Relaxed surfaces of TaB (Cmcm)

Miller indices refer to the conventional cell with roughly a = 3.3 Å, b = 8.7 Å, c = 3.2 Å. A slab's termination, or an adsorbate's site, needn't be the most stable one. Unless it was free, the lattice is the bulk crystal's, which may come from another functional.

A (111) slab (14 B and 14 Ta atoms), relaxed in r2SCAN:
28
Lattice="4.5501 0 0 -1.1812 4.488 0 0 0 28.9313" pbc="T T F"
B 2.957 4.305 7.526
Ta 1.843 0.447 7.686
B 1.876 2.929 8.007
Ta -0.409 2.25 8.145
B 0.717 3.704 9.672
Ta 3.002 4.407 9.85
Ta 1.905 1.69 10.273
B -0.366 2.401 10.48
B 3.079 3.119 11.857
Ta 0.804 3.847 12.044
Ta -0.283 1.113 12.489
B 1.99 1.827 12.679
B 0.894 2.545 14.053
Ta 3.171 3.26 14.244
Ta 2.078 0.534 14.687
B -0.196 1.249 14.878
B 3.258 1.967 16.252
Ta 0.982 2.681 16.442
Ta 3.263 4.435 16.888
B 2.17 0.674 17.074
B 1.065 1.392 18.451
Ta 3.344 2.104 18.658
Ta 1.065 3.875 19.082
B -0.019 0.089 19.259
Ta 1.107 1.544 20.786
B 3.372 0.864 20.924
Ta 3.406 3.346 21.246
B 1.111 3.977 21.405

A (131) slab (14 B and 14 Ta atoms), relaxed in r2SCAN:
28
Lattice="4.5501 0 0 1.0066 5.5207 0 0 0 26.2934" pbc="T T F"
Ta 2.891 4.826 7.556
B 0.724 1.32 7.78
B 5.19 5.458 7.936
Ta 2.992 1.927 8.171
Ta 0.733 3.392 9.141
B 4.1 5.501 9.474
B 3 3.965 9.677
Ta 0.821 0.538 9.968
Ta 3.088 1.98 11.005
B 1.897 4.07 11.224
B 0.813 2.559 11.465
Ta 4.175 4.653 11.688
Ta 0.906 0.571 12.821
B 4.262 2.672 13.023
B 3.174 1.156 13.27
Ta 1.981 3.257 13.472
Ta 4.268 4.696 14.606
B 2.073 1.269 14.829
B 1.996 5.279 15.069
Ta 4.348 1.848 15.289
Ta 2.065 3.29 16.325
B 5.443 5.384 16.616
B 4.343 3.847 16.819
Ta 2.153 0.436 17.153
Ta 4.444 1.901 18.122
B 3.253 3.891 18.358
B 2.162 2.508 18.513
Ta 1.001 4.523 18.737

A (010) slab (8 B and 8 Ta atoms), relaxed in r2SCAN:
16
Lattice="3.1551 0 0 0 3.2786 0 0 0 30.4509" pbc="T T F"
Ta 0.789 0 7.466
B 2.366 1.639 8.2
B 0.789 1.639 9.185
Ta 2.366 0 9.954
Ta 0.789 1.639 11.798
B 2.366 0 12.534
B 0.789 0 13.569
Ta 2.366 1.639 14.309
Ta 0.789 0 16.142
B 2.366 1.639 16.882
B 0.789 1.639 17.917
Ta 2.366 0 18.653
Ta 0.789 1.639 20.497
B 2.366 0 21.266
B 0.789 0 22.251
Ta 2.366 1.639 22.985

A (010) slab (8 B and 8 Ta atoms), relaxed in r2SCAN:
16
Lattice="3.1551 0 0 0 3.2786 0 0 0 31.2244" pbc="T T F"
B 0.789 0 7.691
Ta 2.366 1.639 8.122
Ta 0.789 0 10.036
B 2.366 1.639 10.705
B 0.789 1.639 11.808
Ta 2.366 0 12.542
Ta 0.789 1.639 14.349
B 2.366 0 15.082
B 0.789 0 16.143
Ta 2.366 1.639 16.876
Ta 0.789 0 18.683
B 2.366 1.639 19.417
B 0.789 1.639 20.519
Ta 2.366 0 21.189
Ta 0.789 1.639 23.102
B 2.366 0 23.534

A (261) slab (20 B and 20 Ta atoms), relaxed in r2SCAN:
40
Lattice="6.5601 0 0 2.4578 6.6728 0 0 0 24.3854" pbc="T T F"
Ta 4.942 0.507 7.565
B 6.638 2.034 7.63
B 0.71 0.437 7.821
Ta 2.467 2.035 7.802
Ta 4.902 3.379 8.5
B 6.711 5.103 8.511
B 7.316 3.373 8.585
Ta 2.46 5.027 8.718
Ta 4.911 6.377 9.395
B 4.157 1.395 9.519
B 7.335 6.308 9.76
Ta 6.55 1.326 9.852
Ta 2.447 2.699 10.518
B 4.172 4.382 10.523
B 4.843 2.645 10.768
Ta 6.583 4.28 10.761
Ta 2.454 5.678 11.549
B 1.721 0.674 11.555
Ta 4.119 0.591 11.788
B 4.862 5.613 11.754
Ta 6.561 2.009 12.597
B 1.716 3.66 12.631
B 2.4 1.926 12.83
Ta 4.124 3.596 12.836
Ta 6.555 4.993 13.624
B 8.295 6.629 13.617
B 2.406 4.892 13.862
Ta 4.13 6.574 13.868
Ta 4.13 1.274 14.533
B 5.803 2.965 14.625
B 6.523 1.206 14.867
Ta 1.667 2.896 14.991
Ta 4.118 4.246 15.667
B 5.822 5.9 15.801
B 6.427 4.171 15.874
Ta 8.236 5.894 15.885
Ta 1.653 0.565 16.583
B 3.41 2.163 16.565
B 4.042 0.566 16.756
Ta 5.738 2.094 16.821

A (130) slab (14 B and 14 Ta atoms), relaxed in r2SCAN:
28
Lattice="3.1551 0 0 0 6.5601 0 0 0 28.7003" pbc="T T F"
B 0.789 4.031 7.596
Ta 0.789 1.651 7.743
Ta 2.366 5.764 7.982
B 2.366 3.358 8.061
B 0.789 6.5 9.605
Ta 0.789 4.096 9.9
Ta 2.366 1.657 10.126
B 2.366 5.801 10.375
B 0.789 2.381 11.794
Ta 0.789 6.542 12.038
Ta 2.366 4.113 12.322
B 2.366 1.699 12.566
B 0.789 4.843 13.964
Ta 0.789 2.432 14.216
Ta 2.366 0.008 14.485
B 2.366 4.157 14.737
B 0.789 0.741 16.134
Ta 0.789 4.887 16.379
Ta 2.366 2.459 16.662
B 2.366 0.059 16.906
B 0.789 3.199 18.326
Ta 0.789 0.783 18.574
Ta 2.366 4.904 18.8
B 2.366 2.5 19.096
B 0.789 5.642 20.639
Ta 0.789 3.236 20.718
Ta 2.366 0.789 20.957
B 2.366 4.969 21.105

A (241) slab (18 B and 18 Ta atoms), relaxed in r2SCAN:
36
Lattice="5.6117 0 0 -2.59 6.6226 0 0 0 24.974" pbc="T T F"
Ta 0.52 0.98 7.585
B 3.382 5.265 7.795
B 1.825 6.032 7.822
Ta 1.539 3.744 7.948
Ta -1.272 3.269 8.63
B 4.173 0.899 8.738
B 2.51 1.733 8.741
Ta -0.252 5.942 9.004
Ta 2.598 5.587 9.963
B 2.431 3.21 10.063
B 0.73 4.04 10.087
Ta 0.584 1.66 10.253
Ta 3.403 1.265 11.052
B 0.639 5.521 11.256
B -1.025 6.359 11.286
Ta -1.205 3.963 11.473
Ta 1.637 3.585 12.279
B 1.478 1.212 12.477
B -0.223 2.045 12.497
Ta 2.64 6.294 12.695
Ta -0.13 5.917 13.501
B -0.31 3.52 13.688
B 3.638 4.358 13.718
Ta 3.464 1.992 13.922
Ta 0.671 1.597 14.721
B 4.436 0.047 14.911
B -2.065 5.84 14.887
Ta 1.679 4.293 15.011
Ta -1.083 3.938 15.97
B 4.356 1.524 16.233
B 2.694 2.358 16.236
Ta -0.064 6.61 16.344
Ta 2.737 6.135 17.026
B 2.451 3.847 17.152
B 0.894 4.615 17.179
Ta 0.735 2.277 17.389

A (112) slab (16 B and 16 Ta atoms), relaxed in r2SCAN:
32
Lattice="4.6408 0 0 -2.3246 6.8983 0 0 0 25.7149" pbc="T T F"
Ta -1.165 6.862 7.585
B 1.329 6.136 7.919
B 1.132 2.192 8.097
Ta 3.454 1.444 8.489
Ta 2.277 4.151 8.827
B 0.085 3.31 9.154
B 2.23 6.465 9.485
Ta -0.03 5.641 9.791
Ta 1.179 1.401 10.295
B 3.566 0.611 10.685
B 1.067 3.721 10.824
Ta 3.465 2.932 11.231
Ta 2.331 5.571 11.661
B 0.093 4.77 12.048
B -0.1 0.999 12.254
Ta 2.298 0.186 12.645
Ta 1.185 2.859 13.07
B 3.583 2.045 13.461
B 1.065 5.173 13.667
Ta -1.173 4.372 14.054
Ta 0.018 0.113 14.484
B 0.091 6.222 14.89
B -0.083 2.434 15.03
Ta 2.304 1.643 15.419
Ta 1.188 4.302 15.924
B -1.072 3.478 16.23
B 1.073 6.633 16.561
Ta -1.119 5.792 16.888
Ta 0.029 1.6 17.226
B 2.351 0.852 17.618
B -0.171 3.807 17.796
Ta 2.323 3.08 18.13

A (041) slab (14 B and 14 Ta atoms), relaxed in r2SCAN:
28
Lattice="3.2786 0 0 1.6393 7.6595 0 0 0 26.232" pbc="T T F"
Ta 1.639 7.636 7.508
B 3.279 4.118 7.895
B 3.278 6.049 7.851
Ta 1.64 2.427 8.041
Ta 1.639 5.12 9.17
B 3.279 1.508 9.51
B 3.279 3.376 9.551
Ta 3.279 7.479 9.854
Ta 1.639 2.531 11.023
B 3.279 0.81 11.32
B 1.639 6.57 11.343
Ta 3.278 4.85 11.626
Ta 3.278 7.589 12.821
B 1.639 3.974 13.136
B 1.639 5.87 13.096
Ta 3.279 2.255 13.411
Ta 3.279 4.994 14.606
B 1.639 1.374 14.912
B 1.639 3.274 14.889
Ta 1.639 7.313 15.209
Ta 3.278 2.365 16.378
B 1.639 0.677 16.722
B 3.278 6.468 16.681
Ta 1.639 4.724 17.062
Ta 1.639 7.417 18.191
B 3.278 5.726 18.337
B 3.279 3.795 18.381
Ta 1.64 2.208 18.724

A (021) slab (12 B and 12 Ta atoms), relaxed in r2SCAN:
24
Lattice="3.2786 0 0 1.6393 5.367 0 0 0 29.5504" pbc="T T F"
B 3.279 2.65 7.677
Ta 1.639 1.159 8.285
Ta 1.639 4.028 8.486
B 3.279 2.553 9.419
B 3.279 0.763 9.996
Ta 3.279 4.604 10.828
Ta 1.639 2.208 11.061
B 3.279 0.672 11.885
B 1.639 4.28 12.556
Ta 3.279 2.757 13.401
Ta 1.639 0.355 13.604
B 1.639 4.2 14.438
B 1.639 2.43 15.113
Ta 3.279 0.907 15.947
Ta 3.279 3.873 16.149
B 1.639 2.35 16.994
B 1.639 0.59 17.665
Ta 1.639 4.422 18.489
Ta 3.279 2.026 18.722
B 1.639 0.5 19.554
B 3.279 4.077 20.132
Ta 1.639 2.602 21.065
Ta 3.279 0.104 21.265
B 3.279 3.98 21.873

A (172) slab (22 B and 22 Ta atoms), relaxed in r2SCAN:
44
Lattice="7.2794 0 0 3.0624 6.6009 0 0 0 24.3959" pbc="T T F"
Ta 7.786 3.957 7.624
Ta 4.909 4.494 7.636
B 1.878 0.288 7.698
B 7.946 1.629 7.706
Ta 5.685 1.811 8.433
B 2.69 4.635 8.435
Ta 2.722 2.26 8.489
B 8.724 5.938 8.608
Ta 6.498 6.152 9.284
Ta 0.479 0.006 9.388
B 7.806 2.411 9.383
B 6.469 3.765 9.466
B 5.568 0.171 10.256
Ta 4.25 3.928 10.301
B 4.264 1.54 10.36
Ta 8.649 4.377 10.391
Ta 2.038 1.693 11.238
B 6.418 4.56 11.183
Ta 6.426 2.152 11.269
B 5.108 5.913 11.325
B 4.202 2.317 12.119
Ta 2.883 6.061 12.196
Ta 7.282 6.533 12.2
B 2.901 3.677 12.277
B 1.995 0.08 13.071
Ta 7.956 3.842 13.127
B 0.685 1.434 13.213
Ta 5.065 4.301 13.158
Ta 5.734 1.617 14.005
B 2.839 4.454 14.036
Ta 2.853 2.065 14.095
B 8.814 5.822 14.14
B 7.913 2.228 14.93
B 6.576 3.583 15.013
Ta 6.624 5.988 15.008
Ta 3.667 6.443 15.112
B 5.658 0.056 15.788
Ta 4.381 3.734 15.907
B 4.413 1.359 15.961
Ta 8.697 4.183 15.963
B 6.436 4.365 16.69
B 5.225 5.706 16.698
Ta 2.194 1.499 16.76
Ta 6.597 2.036 16.772
